Relaxed surfaces of KGe4Nb16Te16 (P4/m)

Miller indices refer to the conventional cell with roughly a = 10.3 Å, c = 9.8 Å. A slab's termination, or an adsorbate's site, needn't be the most stable one. Unless it was free, the lattice is the bulk crystal's, which may come from another functional.

A (120) slab (12 Ge, 3 K, 48 Nb and 48 Te atoms), relaxed in r2SCAN+rVV10 with the first 70 atoms held:
111
Lattice="9.7839 0 0 0 23.3591 0 0 0 32.7432" pbc="T T F"
Nb 4.892 18.678 12.048
Nb 0 18.682 12.055
Te 2.444 20.271 12.264
Te 7.339 20.271 12.264
Te 2.444 2.9 12.452
Te 7.339 2.9 12.452
Nb 2.45 14.468 13.102
Nb 7.334 14.468 13.102
Te 0 23.334 13.168
Te 4.892 23.331 13.183
Nb 2.45 17.754 13.583
Nb 7.334 17.754 13.583
Nb 0 2.692 14.041
Nb 4.892 2.684 14.045
Te 0 5.539 14.011
Te 4.892 5.524 14.008
K 0 9.344 14.036
Nb 0 15.996 14.03
Nb 4.892 16.003 14.027
Te 0 13.148 14.061
Te 4.892 13.163 14.064
Nb 2.45 0.934 14.488
Nb 7.334 0.934 14.488
Te 0 18.712 14.903
Te 4.892 18.715 14.888
Nb 2.45 4.219 14.969
Nb 7.334 4.219 14.969
Te 2.444 15.787 15.62
Te 7.339 15.787 15.62
Te 2.444 21.775 15.807
Te 7.339 21.775 15.807
Nb 0 0.005 16.016
Nb 4.892 0.009 16.023
Ge 1.224 2.336 16.372
Ge 3.67 2.336 16.372
Ge 6.114 2.336 16.372
Ge 8.56 2.336 16.372
Nb 0 4.666 16.727
Nb 4.892 4.663 16.72
Te 2.444 6.256 16.936
Te 7.339 6.256 16.936
Te 2.444 12.244 17.124
Te 7.339 12.244 17.124
Nb 2.45 0.452 17.774
Nb 7.334 0.452 17.774
Te 0 9.319 17.84
Te 4.892 9.316 17.855
Nb 2.45 3.738 18.255
Nb 7.334 3.738 18.255
Nb 0 1.98 18.702
Nb 4.892 1.987 18.698
Nb 0 12.035 18.713
Nb 4.892 12.028 18.717
Te 0 14.883 18.683
Te 4.892 14.868 18.679
K 0 18.687 18.708
Te 0 22.492 18.732
Te 4.892 22.507 18.736
Nb 2.45 10.277 19.16
Nb 7.334 10.277 19.16
Te 0 4.697 19.575
Te 4.892 4.7 19.56
Nb 2.45 13.563 19.641
Nb 7.334 13.563 19.641
Te 2.444 1.771 20.291
Te 7.339 1.771 20.291
Te 2.444 7.76 20.479
Te 7.339 7.76 20.479
Nb 0 9.349 20.688
Nb 4.892 9.353 20.695
Te 2.447 16.908 7.775
Te 7.337 16.908 7.775
Te 0 13.969 8.517
Te 4.892 13.972 8.52
Te 0 19.493 9.292
Te 4.892 19.531 9.334
Nb 0 16.67 9.362
Nb 4.892 16.682 9.368
Nb 2.445 14.931 9.811
Nb 7.339 14.931 9.811
K 0 22.758 9.948
Nb 2.454 18.223 10.293
Nb 7.33 18.223 10.293
Te 2.444 12.41 11.135
Te 7.339 12.41 11.135
Nb 0 14.019 11.354
Nb 4.892 14.02 11.358
Ge 1.224 16.348 11.697
Ge 3.67 16.345 11.697
Ge 6.114 16.345 11.697
Ge 8.56 16.348 11.697
Ge 1.223 11.679 21.048
Ge 8.56 11.679 21.048
Ge 3.669 11.68 21.052
Ge 6.114 11.68 21.052
Nb 0 14.009 21.39
Nb 4.892 14.009 21.387
Te 2.445 15.617 21.611
Te 7.339 15.617 21.611
Nb 2.446 9.794 22.454
Nb 7.338 9.794 22.454
Nb 2.446 13.095 22.937
Nb 7.338 13.095 22.937
Te 0 8.499 23.395
Te 4.892 8.5 23.404
Nb 0 11.341 23.377
Nb 4.892 11.342 23.379
Te 0 14.051 24.225
Te 4.892 14.054 24.224
Te 2.445 11.112 24.968
Te 7.339 11.112 24.968

A (210) slab (12 Ge, 3 K, 48 Nb and 48 Te atoms), relaxed in r2SCAN+rVV10 with the first 62 atoms held:
111
Lattice="9.7839 0 0 0 23.3591 0 0 0 32.8621" pbc="T T F"
Te 0 11.713 12.452
Te 4.892 11.701 12.462
Nb 0 19.34 13.41
Nb 4.892 19.348 13.412
Nb 0 22.674 13.442
Nb 4.892 22.676 13.434
Te 2.444 8.882 13.628
Te 7.339 8.882 13.628
Te 2.444 14.483 13.634
Te 7.339 14.483 13.634
K 0 4.672 14.095
Nb 2.45 11.688 14.083
Nb 7.334 11.688 14.083
Nb 2.45 21.015 14.107
Nb 7.334 21.015 14.107
Te 2.444 0.461 14.563
Te 7.339 0.461 14.563
Te 2.444 18.22 14.556
Te 7.339 18.22 14.556
Nb 0 10.029 14.748
Nb 4.892 10.027 14.756
Nb 0 13.362 14.78
Nb 4.892 13.354 14.779
Te 0 20.99 15.738
Te 4.892 21.002 15.728
Te 0 7.7 16.398
Te 4.892 7.711 16.409
Nb 2.45 9.331 16.423
Nb 7.334 9.331 16.423
Ge 1.224 11.68 16.431
Ge 3.67 11.68 16.431
Ge 6.114 11.68 16.431
Ge 8.56 11.68 16.431
Nb 2.45 14.028 16.439
Nb 7.334 14.028 16.439
Te 4.892 15.649 16.453
Te 0 15.659 16.464
Te 0 2.369 17.124
Te 4.892 2.358 17.134
Nb 0 9.997 18.082
Nb 4.892 10.005 18.083
Nb 0 13.331 18.114
Nb 4.892 13.332 18.106
Te 2.444 5.139 18.306
Te 7.339 5.139 18.306
Te 2.444 22.898 18.299
Te 7.339 22.898 18.299
Nb 2.45 2.344 18.755
Nb 7.334 2.344 18.755
Nb 2.45 11.671 18.779
Nb 7.334 11.671 18.779
K 0 18.687 18.767
Te 2.444 8.876 19.228
Te 7.339 8.876 19.228
Te 2.444 14.477 19.235
Te 7.339 14.477 19.235
Nb 0 0.685 19.42
Nb 4.892 0.684 19.428
Nb 0 4.019 19.452
Nb 4.892 4.011 19.451
Te 0 11.646 20.41
Te 4.892 11.658 20.4
Te 4.892 21.042 7.793
Te 0 21.054 7.798
Te 2.44 18.221 8.937
Te 7.344 18.221 8.937
Te 2.443 0.482 8.964
Te 7.34 0.482 8.964
Nb 2.444 21.036 9.4
Nb 7.34 21.036 9.4
Nb 0 19.377 10.085
Nb 4.892 19.37 10.087
Nb 0 22.709 10.103
Nb 4.892 22.7 10.1
K 0 14.209 10.205
Te 4.892 17.055 11.743
Nb 2.456 18.677 11.744
Nb 7.328 18.677 11.744
Nb 2.451 0.015 11.765
Nb 7.333 0.015 11.765
Te 4.892 1.635 11.786
Te 0 1.655 11.801
Te 0 17.077 11.776
Ge 1.224 21.028 11.758
Ge 3.67 21.027 11.755
Ge 6.114 21.027 11.755
Ge 8.56 21.028 11.758
Ge 1.223 2.333 21.107
Ge 3.669 2.336 21.11
Ge 6.114 2.336 21.11
Ge 8.56 2.333 21.107
Nb 2.446 4.69 21.119
Nb 7.338 4.69 21.119
Te 0 6.298 21.128
Te 4.892 6.297 21.124
Te 0 21.699 21.053
Te 4.892 21.72 21.068
Nb 2.451 23.342 21.094
Nb 7.332 23.342 21.094
Nb 0 0.641 22.756
Nb 4.892 0.65 22.76
Nb 0 3.984 22.783
Nb 4.892 3.986 22.784
Nb 2.446 2.312 23.463
Nb 7.338 2.312 23.463
Te 2.445 5.116 23.924
Te 7.339 5.116 23.924
Te 2.443 22.864 23.891
Te 7.34 22.864 23.891
Te 0 2.293 25.061
Te 4.892 2.301 25.068

A (001) slab (8 Ge, 2 K, 32 Nb and 32 Te atoms), relaxed in r2SCAN+rVV10 with the first 37 atoms held:
74
Lattice="10.4465 0 0 0 10.4465 0 0 0 33.907" pbc="T T F"
Te 3.975 1.465 12.675
Nb 6.281 3.127 12.67
Te 8.982 3.975 12.675
Nb 3.127 4.166 12.67
Nb 7.32 6.281 12.67
Te 1.465 6.471 12.675
Nb 4.166 7.32 12.67
Te 6.471 8.982 12.675
Ge 5.223 5.223 13.896
K 0 0 15.119
Te 7.033 1.679 15.119
Nb 4.499 2.98 15.119
Te 1.679 3.414 15.119
Nb 7.467 4.499 15.119
Nb 2.98 5.947 15.119
Te 8.767 7.033 15.119
Nb 5.947 7.467 15.119
Te 3.414 8.767 15.119
Ge 5.223 5.223 16.343
Te 3.975 1.465 17.564
Nb 6.281 3.127 17.569
Te 8.982 3.975 17.564
Nb 3.127 4.166 17.569
Nb 7.32 6.281 17.569
Te 1.465 6.471 17.564
Nb 4.166 7.32 17.569
Te 6.471 8.982 17.564
Ge 5.223 5.223 18.79
Te 7.018 1.683 20.011
Nb 4.494 2.986 20.011
Te 1.683 3.429 20.011
Nb 7.46 4.494 20.011
Nb 2.986 5.952 20.011
Te 8.764 7.018 20.011
Nb 5.952 7.46 20.011
Te 3.429 8.764 20.011
Ge 5.223 5.223 21.233
Te 3.972 1.628 7.516
Te 8.819 3.972 7.516
Te 1.628 6.475 7.516
Te 6.475 8.819 7.516
Nb 6.3 3.002 8.078
Nb 3.002 4.146 8.078
Nb 7.444 6.3 8.078
Nb 4.146 7.444 8.078
Ge 5.223 5.223 8.574
Nb 4.486 3.033 10.212
Nb 7.413 4.486 10.212
Nb 3.033 5.96 10.212
Nb 5.96 7.413 10.212
Te 7.015 1.602 10.331
Te 1.602 3.431 10.331
Te 8.844 7.015 10.331
Te 3.431 8.844 10.331
Ge 5.223 5.223 11.369
Te 4.006 1.461 22.495
Nb 6.296 3.132 22.495
Te 8.985 4.006 22.495
Nb 3.132 4.151 22.495
Nb 7.315 6.296 22.495
Te 1.461 6.441 22.495
Nb 4.151 7.315 22.495
Te 6.441 8.985 22.495
K 0 0 23.457
Ge 5.223 5.223 23.658
Nb 4.554 3.025 24.836
Nb 7.422 4.554 24.836
Nb 3.025 5.893 24.836
Nb 5.893 7.422 24.836
Te 7.065 1.747 24.883
Te 1.747 3.381 24.883
Te 8.7 7.065 24.883
Te 3.381 8.7 24.883
Ge 5.223 5.223 26.211

A (111) slab (8 Ge, 2 K, 32 Nb and 32 Te atoms), relaxed in r2SCAN+rVV10 with the first 46 atoms held:
74
Lattice="14.3127 0 0 6.688 12.654 0 0 0 31.7241" pbc="T T F"
Nb 6.624 11.371 12.075
Te 18.885 9.307 12.398
Nb 4.341 3.87 12.476
Te 8.466 9.321 12.764
Nb 13.148 1.747 12.898
Nb 15.679 3.427 12.863
Ge 1.303 0.785 13.013
Nb 18.269 11.866 13.441
Te 15.538 10.795 13.675
Te 11.573 11.464 13.691
Te 10.365 1.754 13.807
Te 6.399 2.424 13.822
Nb 3.668 1.353 14.057
Ge 20.634 12.433 14.485
Nb 6.259 9.791 14.634
Nb 8.789 11.472 14.6
Te 13.471 3.897 14.734
Nb 17.597 9.348 15.022
Te 3.052 3.912 15.099
Te 15.543 7.293 15.344
Nb 1 1.848 15.423
Te 5.133 7.297 15.717
Nb 12.34 1.415 15.807
Nb 16.488 12.385 15.839
Ge 18.962 11.425 15.959
Nb 14.92 9.848 16.392
Te 12.197 8.791 16.634
Te 8.226 9.448 16.64
K 7.625 4.594 16.696
Te 3.052 0.398 16.759
Te 13.711 12.395 16.753
Nb 7.017 11.995 17
Ge 17.289 10.417 17.434
Nb 17.223 7.774 17.586
Nb 5.45 9.458 17.554
Te 10.116 1.891 17.675
Te 14.019 1.895 18.049
Nb 14.249 7.341 17.97
Te 12.197 5.277 18.294
Nb 18.654 12.494 18.371
Te 16.091 5.291 18.659
Nb 13.148 10.371 18.793
Nb 15.679 12.051 18.759
Ge 15.616 9.41 18.908
Nb 11.581 7.836 19.336
Te 4.885 7.434 19.586
Te 1.503 2.341 7.749
Nb 3.023 0.59 9.225
Te 7.838 11.248 9.463
Te 11.955 11.702 9.666
Nb 16.201 3.721 10.094
Nb 14.951 1.25 10.532
Te 12.198 0.17 10.734
Te 13.561 3.801 10.904
Ge 3.213 1.972 11.331
Te 17.068 5.915 11.542
Nb 9.6 11.891 11.669
Nb 5.34 0.733 11.856
K 13.749 7.158 12.488
Te 10.439 10.364 19.681
Te 6.382 11.037 19.703
Nb 17.984 9.978 19.962
Ge 13.925 8.403 20.33
Nb 13.89 5.826 20.475
Nb 16.371 7.415 20.499
Te 13.439 12.479 20.646
Te 17.361 12.546 20.991
Nb 15.279 10.444 21.334
Nb 12.39 9.986 21.651
Ge 12.18 7.336 21.87
Te 15.815 5.452 22.474
Te 17.302 8.981 22.655
Nb 14.606 7.969 22.784
Te 14.012 10.491 23.875

A (111) slab (12 Ge, 3 K, 48 Nb and 48 Te atoms), relaxed in r2SCAN+rVV10 with the first 49 atoms held:
111
Lattice="14.3127 0 0 6.688 12.654 0 0 0 37.6194" pbc="T T F"
Nb 17.597 9.348 15.022
Te 3.052 3.912 15.099
Te 15.543 7.293 15.344
Nb 1 1.848 15.423
Te 5.133 7.297 15.717
Nb 12.34 1.415 15.807
Nb 16.488 12.385 15.839
Ge 18.962 11.425 15.959
Nb 14.92 9.848 16.392
Te 12.197 8.791 16.634
Te 8.226 9.448 16.64
K 7.625 4.594 16.696
Te 3.052 0.398 16.759
Te 13.711 12.395 16.753
Nb 7.017 11.995 17
Ge 17.289 10.417 17.434
Nb 17.223 7.774 17.586
Nb 5.45 9.458 17.554
Te 10.116 1.891 17.675
Te 14.019 1.895 18.049
Nb 14.249 7.341 17.97
Te 12.197 5.277 18.294
Nb 18.654 12.494 18.371
Te 16.091 5.291 18.659
Nb 13.148 10.371 18.793
Nb 15.679 12.051 18.759
Ge 15.616 9.41 18.908
Nb 11.581 7.836 19.336
Te 8.85 6.765 19.571
Te 4.885 7.434 19.586
Te 10.365 10.378 19.702
Te 6.399 11.048 19.718
Nb 17.981 9.977 19.952
Ge 13.946 8.403 20.38
Nb 13.883 5.762 20.53
Nb 16.414 7.442 20.495
Te 13.471 12.521 20.629
Nb 10.908 5.319 20.917
Te 17.365 12.536 20.995
Te 8.855 3.263 21.239
Nb 15.313 10.472 21.318
Te 12.758 3.267 21.613
Nb 9.8 8.355 21.734
Nb 12.34 10.039 21.702
Ge 12.273 7.395 21.854
Nb 8.232 5.818 22.288
Te 5.509 4.761 22.529
Te 15.851 5.418 22.536
K 0.937 0.564 22.592
Te 1.512 2.215 7.715
Nb 3.034 0.468 9.203
Te 7.818 11.165 9.482
Te 11.927 11.521 9.692
Nb 16.225 3.637 10.038
Nb 0.648 1.188 10.501
Te 12.196 0.146 10.741
Te 13.575 3.729 10.847
Ge 3.291 1.915 11.237
Te 17.004 5.842 11.549
Nb 9.597 11.814 11.686
Nb 5.334 0.585 11.85
Nb 6.623 11.364 12.1
Te 18.892 9.286 12.403
K 13.656 7.017 12.537
Nb 4.189 3.78 12.641
Nb 15.716 3.377 12.79
Te 8.472 9.295 12.777
Nb 13.165 1.718 12.903
Ge 1.372 0.808 12.956
Nb 18.26 11.847 13.444
Te 6.478 2.481 13.528
Te 15.529 10.803 13.678
Te 10.372 1.751 13.789
Te 11.536 11.356 13.789
Nb 3.672 1.341 13.988
Ge 20.656 12.443 14.476
Nb 6.248 9.782 14.646
Nb 8.775 11.467 14.595
Te 13.493 3.914 14.712
Te 7.034 8.377 22.643
Te 17.366 9.022 22.647
Nb 14.644 7.961 22.905
Ge 10.607 6.385 23.335
Nb 13.08 5.423 23.443
Nb 10.538 3.733 23.484
Te 10.116 10.517 23.575
Nb 7.53 3.313 23.868
Te 14.018 10.522 23.941
Te 5.493 1.339 24.202
Nb 11.978 8.469 24.272
Te 9.338 1.26 24.56
Nb 6.448 6.345 24.702
Nb 8.995 8.022 24.66
Ge 8.937 5.38 24.8
Nb 4.961 3.888 25.243
Te 12.533 3.395 25.483
Te 3.753 6.379 25.613
Te 14.018 7.003 25.597
Nb 11.307 5.942 25.857
Ge 7.279 4.392 26.251
Nb 7.192 1.819 26.4
Nb 9.702 3.389 26.392
Te 6.778 8.464 26.551
Te 10.695 8.519 26.885
Nb 8.625 6.429 27.23
Nb 5.732 5.984 27.566
Ge 5.517 3.347 27.793
Te 9.144 1.433 28.375
Te 10.64 4.949 28.553
Nb 7.944 3.954 28.704
Te 7.373 6.486 29.78

A (101) slab (8 Ge, 2 K, 32 Nb and 32 Te atoms), relaxed in r2SCAN+rVV10 with the first 47 atoms held:
74
Lattice="10.4465 0 0 0 14.3127 0 0 0 33.0498" pbc="T T F"
K 0 6.688 12.136
Nb 4.166 2.731 12.485
Nb 7.46 13.312 12.634
Te 3.975 9.428 12.918
Ge 5.223 0.367 13.027
Te 1.465 2.116 13.069
Nb 7.32 1.973 13.195
Te 3.414 5.463 13.283
Te 1.683 12.535 13.362
Nb 4.494 12.212 13.665
Nb 5.947 4.513 14.172
Te 8.767 4.196 14.469
Nb 3.127 0.429 14.641
Te 7.018 11.26 14.556
Te 8.982 0.294 14.775
Ge 5.223 2.039 14.813
Te 6.471 7.29 14.921
Nb 2.98 3.404 15.211
Nb 6.281 13.984 15.351
Nb 4.166 6.08 16.061
Nb 7.467 2.347 16.201
Te 3.975 12.774 16.491
Ge 5.223 3.712 16.599
Te 1.465 5.458 16.637
Nb 7.32 5.322 16.771
Te 1.679 1.555 16.943
Te 3.429 8.804 16.856
Nb 4.499 1.238 17.24
Nb 5.952 7.852 17.747
Te 8.764 7.529 18.05
Te 7.033 0.289 18.129
Nb 3.127 3.778 18.217
Te 8.982 3.636 18.343
Ge 5.223 5.385 18.385
Te 6.471 10.636 18.494
Nb 2.986 6.752 18.778
Nb 6.281 3.02 18.927
K 0 13.376 19.277
Nb 4.166 9.419 19.626
Nb 7.46 5.688 19.775
Te 3.975 1.803 20.059
Ge 5.223 7.055 20.168
Te 1.465 8.804 20.21
Nb 7.32 8.661 20.336
Te 3.414 12.151 20.424
Te 1.683 4.91 20.503
Nb 4.494 4.587 20.806
Te 6.472 0.585 7.844
Nb 4.221 13.684 9.001
Ge 5.227 11.258 9.423
Te 1.534 13.075 9.523
Te 3.449 2.062 9.692
Nb 7.27 12.952 9.699
Nb 5.968 1.131 10.587
Te 8.766 0.791 10.897
Nb 3.179 11.468 11.126
Te 8.914 11.254 11.249
Te 6.471 3.968 11.345
Ge 5.231 13.021 11.277
Nb 2.987 0.036 11.612
Nb 6.225 10.714 11.837
Nb 5.935 11.106 21.08
Te 7.025 3.641 21.704
Te 9.066 6.91 21.835
Nb 3.189 7.158 21.792
Te 8.627 11.037 21.834
Nb 2.95 9.963 22.135
Ge 5.261 8.991 22.223
Nb 6.275 6.415 22.467
Nb 7.597 8.814 23.141
Te 3.98 5.04 23.607
Nb 4.473 7.675 24.222
Te 1.856 8.547 24.229
Te 6.959 7.315 25.355

A (101) slab (12 Ge, 3 K, 48 Nb and 48 Te atoms), relaxed in r2SCAN+rVV10 with the first 46 atoms held:
111
Lattice="10.4465 0 0 0 14.3127 0 0 0 40.1909" pbc="T T F"
Nb 4.166 6.08 16.061
Nb 7.467 2.347 16.201
Te 3.975 12.774 16.491
Ge 5.223 3.712 16.599
Te 1.465 5.458 16.637
Nb 7.32 5.322 16.771
Te 1.679 1.555 16.943
Te 3.429 8.804 16.856
Nb 4.499 1.238 17.24
Nb 5.952 7.852 17.747
Te 8.764 7.529 18.05
Te 7.033 0.289 18.129
Nb 3.127 3.778 18.217
Te 8.982 3.636 18.343
Ge 5.223 5.385 18.385
Te 6.471 10.636 18.494
Nb 2.986 6.752 18.778
Nb 6.281 3.02 18.927
K 0 13.376 19.277
Nb 4.166 9.419 19.626
Nb 7.46 5.688 19.775
Te 3.975 1.803 20.059
Ge 5.223 7.055 20.168
Te 1.465 8.804 20.21
Nb 7.32 8.661 20.336
Te 3.414 12.151 20.424
Te 1.683 4.91 20.503
Nb 4.494 4.587 20.806
Nb 5.947 11.201 21.313
Te 8.767 10.884 21.61
Te 7.018 3.636 21.697
Nb 3.127 7.117 21.782
Te 8.982 6.982 21.916
Ge 5.223 8.727 21.954
Te 6.471 13.978 22.062
Nb 2.98 10.092 22.352
Nb 6.281 6.359 22.492
Nb 4.166 12.768 23.202
Nb 7.467 9.035 23.342
Te 3.975 5.15 23.632
Ge 5.223 10.4 23.74
Te 1.465 12.146 23.778
Nb 7.32 12.01 23.912
Te 3.429 1.179 23.998
Te 1.679 8.243 24.084
Nb 4.499 7.926 24.381
Te 6.508 0.613 7.855
Nb 4.235 13.729 8.98
Ge 5.218 11.29 9.385
Te 1.53 13.163 9.476
Te 3.479 2.101 9.683
Nb 7.276 12.956 9.7
Nb 5.984 1.15 10.595
Te 8.771 0.77 10.924
Nb 3.149 11.516 11.047
Te 8.894 11.236 11.243
Ge 5.223 13.038 11.262
Te 6.489 3.969 11.361
Nb 2.991 0.073 11.593
Nb 6.199 10.711 11.796
Nb 4.177 2.743 12.476
Nb 7.447 13.267 12.633
Te 3.9 9.506 12.869
Ge 5.226 0.377 13.027
Te 1.474 2.14 13.063
Nb 7.335 1.973 13.198
Te 3.429 5.471 13.285
Te 1.666 12.552 13.297
Nb 4.458 12.209 13.635
Nb 5.959 4.524 14.177
K 0.88 8.173 14.393
Te 8.767 4.185 14.482
Te 6.956 11.224 14.53
Nb 3.127 0.44 14.634
Te 8.98 0.278 14.789
Ge 5.227 2.045 14.808
Te 6.474 7.297 14.919
Nb 2.979 3.413 15.205
Nb 6.273 13.981 15.351
Nb 5.951 0.21 24.892
K 0.943 4.076 25.14
Te 8.772 14.214 25.177
Te 7.023 6.969 25.266
Nb 3.123 10.449 25.353
Te 6.513 2.967 25.484
Te 8.977 10.324 25.48
Ge 5.229 12.082 25.548
Nb 3.011 13.424 25.915
Nb 6.285 9.691 26.064
Nb 4.201 1.786 26.796
Nb 7.452 12.377 26.909
Te 1.393 1.114 27.234
Te 3.987 8.492 27.212
Ge 5.229 13.809 27.373
Nb 7.294 1.037 27.496
Te 1.684 11.594 27.634
Te 3.52 4.588 27.756
Nb 4.499 11.29 27.931
Nb 6.028 3.454 28.143
Te 7.02 10.335 28.84
Nb 3.156 13.845 28.907
Te 8.68 3.348 28.962
Te 9.042 13.583 28.991
Nb 2.886 2.311 29.221
Ge 5.232 1.431 29.408
Nb 6.253 13.1 29.626
Nb 7.573 1.181 30.294
Te 3.948 11.731 30.732
Nb 4.419 0.053 31.349
Te 1.781 0.892 31.309
Te 6.899 13.998 32.505

A (101) slab (8 Ge, 2 K, 32 Nb and 32 Te atoms), relaxed in r2SCAN+rVV10 with the first 52 atoms held:
74
Lattice="10.4465 0 0 0 14.3127 0 0 0 34.1976" pbc="T T F"
Ge 5.223 11.337 12.244
Te 1.465 13.082 12.281
Nb 7.32 12.947 12.415
Te 3.429 2.116 12.501
Te 1.679 9.18 12.587
Nb 4.499 8.863 12.884
Nb 5.952 1.164 13.392
Te 8.764 0.841 13.694
Te 7.033 7.914 13.773
Nb 3.127 11.403 13.861
Te 8.982 11.26 13.988
Ge 5.223 13.009 14.029
Te 6.471 3.948 14.138
Nb 2.986 0.064 14.423
Nb 6.281 10.645 14.571
K 0 6.688 14.921
Nb 4.166 2.731 15.271
Nb 7.46 13.312 15.419
Te 3.975 9.428 15.704
Ge 5.223 0.367 15.813
Te 1.465 2.116 15.854
Nb 7.32 1.973 15.981
Te 3.414 5.463 16.069
Te 1.683 12.535 16.148
Nb 4.494 12.212 16.45
Nb 5.947 4.513 16.958
Te 8.767 4.196 17.255
Te 7.018 11.26 17.341
Nb 3.127 0.429 17.427
Te 8.982 0.294 17.561
Ge 5.223 2.039 17.598
Te 6.471 7.29 17.706
Nb 2.98 3.404 17.997
Nb 6.281 13.984 18.137
Nb 4.166 6.08 18.846
Nb 7.467 2.347 18.987
Te 3.975 12.774 19.277
Ge 5.223 3.712 19.385
Te 1.465 5.458 19.422
Nb 7.32 5.322 19.556
Te 3.429 8.804 19.642
Te 1.679 1.555 19.728
Nb 4.499 1.238 20.025
Nb 5.952 7.852 20.533
Te 8.764 7.529 20.835
Te 7.033 0.289 20.914
Nb 3.127 3.778 21.002
Te 8.982 3.636 21.129
Ge 5.223 5.385 21.17
Te 6.471 10.636 21.279
Nb 2.986 6.752 21.564
Nb 6.281 3.02 21.712
Te 3.516 12.672 8.846
Te 8.627 11.529 10.012
Nb 5.986 12.364 10.016
K 9.987 0.602 10.238
Te 6.483 0.736 10.548
Nb 2.96 11.126 11.076
Nb 4.195 13.68 11.697
Nb 7.447 10.085 12.079
Nb 4.216 9.355 22.363
Nb 7.464 5.71 22.574
Te 3.984 1.791 22.842
Ge 5.221 7.043 22.922
Te 1.537 8.784 22.947
Nb 7.271 8.609 23.065
Te 1.69 4.952 23.3
Nb 4.486 4.611 23.603
Te 7.006 3.69 24.499
Nb 3.176 7.109 24.493
Te 8.913 6.99 24.664
Ge 5.221 8.801 24.771
Nb 6.233 6.372 25.193
Te 3.982 5.161 26.349

A (102) slab (12 Ge, 3 K, 48 Nb and 48 Te atoms), relaxed in r2SCAN+rVV10 with the first 70 atoms held:
111
Lattice="10.4465 0 0 0 23.0704 0 0 0 32.0413" pbc="T T F"
Te 6.471 1.786 12.213
Te 6.471 13.32 12.21
Te 1.679 7.241 12.358
Te 1.683 18.79 12.351
Nb 4.499 6.848 12.542
Nb 4.494 18.389 12.539
Ge 5.223 9.398 12.699
Ge 5.223 20.933 12.697
Nb 4.166 0.279 12.913
Nb 4.166 11.817 12.92
Te 7.033 5.67 13.093
Te 7.018 17.209 13.092
Te 1.465 11.046 13.275
Te 1.465 22.583 13.278
Nb 7.32 10.876 13.36
Nb 7.32 22.408 13.354
K 0 4.149 13.806
Te 8.982 8.786 14.333
Nb 3.127 8.96 14.257
Te 8.982 20.322 14.336
Nb 3.127 20.493 14.251
Te 3.414 2.629 14.518
Te 3.429 14.16 14.519
Nb 6.281 8.02 14.698
Nb 6.281 19.552 14.691
Ge 5.223 10.436 14.914
Ge 5.223 21.97 14.912
Nb 5.947 1.451 15.069
Nb 5.952 12.98 15.072
Te 8.767 1.058 15.253
Te 8.764 12.579 15.26
Te 3.975 6.512 15.398
Te 3.975 18.049 15.401
Nb 2.98 0.075 15.714
Nb 2.986 11.614 15.712
Nb 7.46 10.294 16.33
Nb 7.467 21.834 16.328
Te 6.471 3.859 16.64
Te 6.471 15.396 16.643
Te 1.683 9.329 16.782
Te 1.679 20.851 16.788
Nb 4.494 8.928 16.969
Nb 4.499 20.458 16.972
Ge 5.223 11.472 17.127
Ge 5.223 23.008 17.129
Nb 4.166 2.356 17.35
Nb 4.166 13.889 17.343
Te 7.018 7.748 17.522
Te 7.033 19.28 17.524
Te 1.465 1.586 17.705
Te 1.465 13.122 17.708
Nb 7.32 1.416 17.79
Nb 7.32 12.948 17.784
K 0 17.759 18.236
Nb 3.127 11.032 18.681
Nb 3.127 22.57 18.688
Te 8.982 10.862 18.766
Te 8.982 22.396 18.764
Te 3.429 4.7 18.949
Te 3.414 16.238 18.948
Nb 6.281 10.091 19.122
Nb 6.281 21.63 19.128
Ge 5.223 0.975 19.344
Ge 5.223 12.51 19.343
Nb 5.952 3.519 19.502
Nb 5.947 15.06 19.499
Te 8.764 3.119 19.69
Te 8.767 14.667 19.684
Te 3.975 8.588 19.831
Te 3.975 20.122 19.828
Te 6.481 22.74 7.837
Ge 5.221 18.797 8.207
Nb 4.222 21.24 8.559
Te 1.523 20.529 8.864
Nb 7.271 20.31 8.996
Te 3.486 11.772 9.92
Te 8.908 18.212 9.936
Nb 3.157 18.499 9.87
Te 3.456 0.511 10.05
Nb 6.222 17.523 10.329
Te 8.55 10.193 10.547
Ge 5.227 19.896 10.515
Nb 5.971 22.415 10.612
Te 8.762 21.976 10.807
Nb 5.952 11.029 10.868
Te 3.935 16.033 10.99
Nb 2.982 21.061 11.246
Nb 2.957 9.564 11.527
Nb 7.461 19.716 11.881
Nb 7.455 8.243 12.16
K 0.851 14.514 12.187
Nb 2.996 13.664 19.885
Nb 2.984 2.185 20.159
Nb 7.51 12.345 20.508
Nb 7.465 0.844 20.788
Te 6.492 5.872 21.023
Nb 4.452 10.884 21.171
Te 1.689 22.993 21.233
Nb 4.481 22.56 21.427
Ge 5.223 2.013 21.524
Te 1.875 11.736 21.501
Nb 4.218 4.382 21.716
Te 6.997 21.393 21.986
Te 1.536 3.675 22.1
Nb 7.284 3.433 22.156
Te 6.901 10.251 22.198
Nb 3.179 1.598 23.042
Te 8.922 1.395 23.166
Nb 6.231 0.667 23.476
Ge 5.23 3.111 23.829
Te 3.975 22.237 24.203
